Relaxed point defects in Y8Rh3Pd21 (P4/mmm)

Each is one defect in a periodic cell, named by the atoms that it adds and removes. Nearby atoms may have rearranged, and its site needn't be the most stable one. Unless it was free, the lattice is the bulk crystal's, which may come from another functional.

One interstitial B atom (BPd84Rh12Y32, net moment 3.1 μB), relaxed in r2SCAN with the lattice free:
129
Lattice="8.1793 -8.1793 0 16.3585 0 0 16.3585 -16.3585 16.3597" pbc="T T T"
Rh 8.179 -8.18 1.985
Pd 12.26 -8.18 2.037
Pd 20.457 -8.18 2.037
Y 6.146 -6.146 2.032
Y 10.213 -6.146 2.032
Y 14.322 -6.144 2.035
Y 18.395 -6.144 2.035
Pd 4.09 -4.09 2.043
Pd 8.179 -4.099 2.037
Pd 12.269 -4.09 2.043
Pd 16.358 -4.081 2.037
Y 2.034 -2.034 2.032
Y 6.143 -2.036 2.035
Y 10.215 -2.036 2.035
Y 14.325 -2.034 2.032
Rh 16.358 -8.18 2.092
Pd 12.265 -10.226 4.083
Pd 16.358 -10.234 4.071
Pd 20.452 -10.226 4.083
Pd 24.538 -10.216 4.066
Pd 10.215 -8.18 4.066
Pd 14.304 -8.18 4.071
Pd 18.413 -8.18 4.071
Pd 22.502 -8.18 4.066
Pd 8.179 -6.144 4.066
Pd 12.265 -6.133 4.083
Pd 16.358 -6.126 4.071
Pd 20.452 -6.133 4.083
Pd 6.133 -4.094 4.083
Pd 10.226 -4.094 4.083
Pd 14.312 -4.086 4.083
Pd 18.405 -4.086 4.083
Y 14.309 -14.31 6.137
Y 18.408 -14.31 6.137
Pd 12.269 -12.269 6.128
Pd 16.358 -12.272 6.123
Pd 20.448 -12.269 6.128
Pd 24.538 -12.266 6.123
Y 10.229 -10.229 6.137
Y 14.312 -10.226 6.13
Y 18.405 -10.226 6.13
Y 22.488 -10.229 6.137
Pd 8.179 -8.18 6.116
Pd 12.266 -8.18 6.123
Pd 16.358 -8.18 6.121
Pd 20.451 -8.18 6.123
Y 14.312 -6.133 6.13
Y 18.405 -6.133 6.13
Pd 16.358 -14.318 8.175
Pd 20.448 -14.316 8.175
Pd 24.538 -14.315 8.175
Pd 28.627 -14.316 8.175
Pd 14.316 -12.269 8.175
Pd 18.401 -12.269 8.175
Pd 22.495 -12.269 8.175
Pd 26.58 -12.269 8.175
Pd 12.269 -10.222 8.175
Pd 16.358 -10.224 8.175
Pd 20.448 -10.222 8.175
Pd 24.538 -10.22 8.175
Pd 10.22 -8.18 8.175
Pd 14.314 -8.18 8.175
Pd 18.403 -8.18 8.175
Pd 22.497 -8.18 8.175
Pd 16.358 -16.359 10.234
Pd 20.445 -16.359 10.228
Pd 24.538 -16.359 10.229
Pd 28.63 -16.359 10.228
Y 14.309 -14.31 10.213
Y 18.408 -14.31 10.213
Y 22.491 -14.312 10.22
Y 26.585 -14.312 10.22
Pd 12.269 -12.269 10.222
Pd 16.358 -12.272 10.228
Pd 20.448 -12.269 10.222
Pd 24.538 -12.266 10.228
Y 10.229 -10.229 10.213
Y 14.312 -10.226 10.22
Y 18.405 -10.226 10.22
Y 22.488 -10.229 10.213
Pd 20.444 -18.405 12.267
Pd 24.538 -18.413 12.279
Pd 28.631 -18.405 12.267
Pd 32.717 -18.395 12.284
Pd 18.395 -16.359 12.284
Pd 22.484 -16.359 12.279
Pd 26.592 -16.359 12.279
Pd 30.681 -16.359 12.284
Pd 16.358 -14.323 12.284
Pd 20.444 -14.312 12.267
Pd 24.538 -14.305 12.279
Pd 28.631 -14.312 12.267
Pd 14.312 -12.273 12.267
Pd 18.405 -12.273 12.267
Pd 22.491 -12.266 12.267
Pd 26.584 -12.266 12.267
Pd 24.538 -20.457 14.313
Pd 20.448 -20.449 14.307
Pd 28.627 -20.449 14.307
Pd 32.717 -20.44 14.313
Y 18.392 -18.392 14.319
Y 22.502 -18.395 14.316
Y 26.574 -18.395 14.316
Y 30.683 -18.392 14.319
Pd 20.439 -16.359 14.313
Rh 24.538 -16.359 14.259
Pd 28.636 -16.359 14.313
Y 14.325 -14.325 14.319
Y 18.392 -14.325 14.319
Y 22.502 -14.323 14.316
Y 26.574 -14.323 14.316
Rh 16.358 -16.359 14.366
Rh 24.538 -22.535 16.355
Pd 28.617 -22.489 16.355
Pd 36.817 -22.489 16.355
Rh 32.717 -22.421 16.355
Pd 22.488 -20.459 16.355
Pd 26.587 -20.459 16.355
Pd 30.667 -20.438 16.355
Pd 34.767 -20.438 16.355
Rh 24.538 -18.476 16.355
Pd 20.438 -18.408 16.355
Pd 28.638 -18.408 16.355
Rh 32.717 -18.362 16.355
Rh 18.362 -16.359 16.355
Rh 22.42 -16.359 16.355
B 24.538 -16.359 16.355
Rh 26.655 -16.359 16.355
Rh 30.714 -16.359 16.355
